Relaxed crystal structures

K3SmI6 (P21/c), relaxed in r2SCAN+rVV10:
{"group": "P2_1/c", "cell": {"a": 8.011, "b": 9.018, "c": 14.23, "beta": 122.75}, "sites": [["K", "2a", 0, 0, 0], ["K", "4e", 0.2009, 0.107, 0.7492], ["Sm", "2d", 0.5, 0, 0.5], ["I", "4e", 0.117, 0.1671, 0.4359], ["I", "4e", 0.2778, 0.7005, 0.428], ["I", "4e", 0.411, 0.0492, 0.2626]]}

Li3SmI6 (C2/m), relaxed in r2SCAN+rVV10:
{"group": "C2/m", "cell": {"a": 7.445, "b": 12.884, "c": 7.489, "beta": 109.93}, "sites": [["Sm", "2a", 0, 0, 0], ["Li", "4h", 0, 0.1535, 0.5], ["Li", "2d", 0.5, 0, 0.5], ["I", "4i", 0.7477, 0, 0.2501], ["I", "8j", 0.2502, 0.1658, 0.2641]]}

Li3SmAt6 (C2/m), relaxed in r2SCAN+rVV10:
{"group": "C2/m", "cell": {"a": 7.656, "b": 13.272, "c": 7.668, "beta": 110.05}, "sites": [["Sm", "2a", 0, 0, 0], ["Li", "4h", 0, 0.1471, 0.5], ["Li", "2d", 0.5, 0, 0.5], ["At", "4i", 0.7409, 0, 0.244], ["At", "8j", 0.2495, 0.1668, 0.2628]]}

Li3ScAt6 (C2/m), relaxed in r2SCAN+rVV10:
{"group": "C2/m", "cell": {"a": 7.557, "b": 13.068, "c": 7.436, "beta": 110.35}, "sites": [["Sc", "2a", 0, 0, 0], ["Li", "4h", 0, 0.1456, 0.5], ["Li", "2d", 0.5, 0, 0.5], ["At", "4i", 0.7463, 0, 0.23], ["At", "8j", 0.24, 0.1621, 0.2531]]}

Li3LuAt6 (C2/m), relaxed in r2SCAN+rVV10:
{"group": "C2/m", "cell": {"a": 7.621, "b": 13.189, "c": 7.543, "beta": 110.27}, "sites": [["Lu", "2a", 0, 0, 0], ["Li", "4h", 0, 0.1443, 0.5], ["Li", "2d", 0.5, 0, 0.5], ["At", "4i", 0.7429, 0, 0.2346], ["At", "8j", 0.2432, 0.1639, 0.2586]]}

Li3LuAt6 (P312), relaxed in r2SCAN+rVV10:
{"group": "P312", "cell": {"a": 7.546, "c": 7.038}, "sites": [["Lu", "1a", 0, 0, 0], ["Li", "1c", "1/3", "2/3", 0], ["Li", "1d", "1/3", "2/3", 0.5], ["Li", "1f", "2/3", "1/3", 0.5], ["At", "6l", 0.3332, 0.9983, 0.2492]]}

Li3LuAt6 (C2), relaxed in r2SCAN+rVV10:
{"group": "C2", "cell": {"a": 7.554, "b": 13.165, "c": 7.501, "beta": 108.51}, "sites": [["Lu", "2a", 0, 0, 0], ["Li", "2a", 0, 0.3234, 0], ["Li", "2b", 0, 0.1532, 0.5], ["Li", "2b", 0, 0.8557, 0.5], ["At", "4c", 0.7412, 0.0006, 0.243], ["At", "4c", 0.2389, 0.1672, 0.2535], ["At", "4c", 0.2434, 0.8369, 0.2517]]}

Li3LaI6 (C2/m), relaxed in r2SCAN+rVV10:
{"group": "C2/m", "cell": {"a": 7.466, "b": 12.93, "c": 7.652, "beta": 109.51}, "sites": [["La", "2a", 0, 0, 0], ["Li", "4h", 0, 0.1564, 0.5], ["Li", "2d", 0.5, 0, 0.5], ["I", "4i", 0.7477, 0, 0.2588], ["I", "8j", 0.2546, 0.1676, 0.2692]]}

Li3LaAt6 (C2/m), relaxed in r2SCAN+rVV10:
{"group": "C2/m", "cell": {"a": 7.751, "b": 13.25, "c": 7.696, "beta": 110}, "sites": [["La", "2a", 0, 0, 0], ["Li", "4g", 0, 0.3429, 0], ["Li", "2d", 0.5, 0, 0.5], ["At", "4i", 0.7456, 0, 0.2589], ["At", "8j", 0.2683, 0.1721, 0.2539]]}

Na3LuAt6 (C2/m), relaxed in r2SCAN:
{"group": "C2/m", "cell": {"a": 7.931, "b": 13.935, "c": 7.984, "beta": 108.82}, "sites": [["Lu", "2a", 0, 0, 0], ["Na", "4g", 0, 0.3372, 0], ["Na", "2d", 0.5, 0, 0.5], ["At", "4i", 0.7647, 0, 0.2426], ["At", "8j", 0.2333, 0.1573, 0.2409]]}

Li3LuAt6 (C2), relaxed in r2SCAN+rVV10:
{"group": "C2", "cell": {"a": 7.765, "b": 13.458, "c": 7.663, "beta": 111.49}, "sites": [["Lu", "2a", 0, 0, 0], ["Li", "2a", 0, 0.3489, 0], ["Li", "4c", 0.126, 0.6712, 0.3314], ["At", "4c", 0.7693, -0.0055, 0.2479], ["At", "4c", 0.2355, 0.1734, 0.25], ["At", "4c", 0.2697, 0.8502, 0.2513]]}
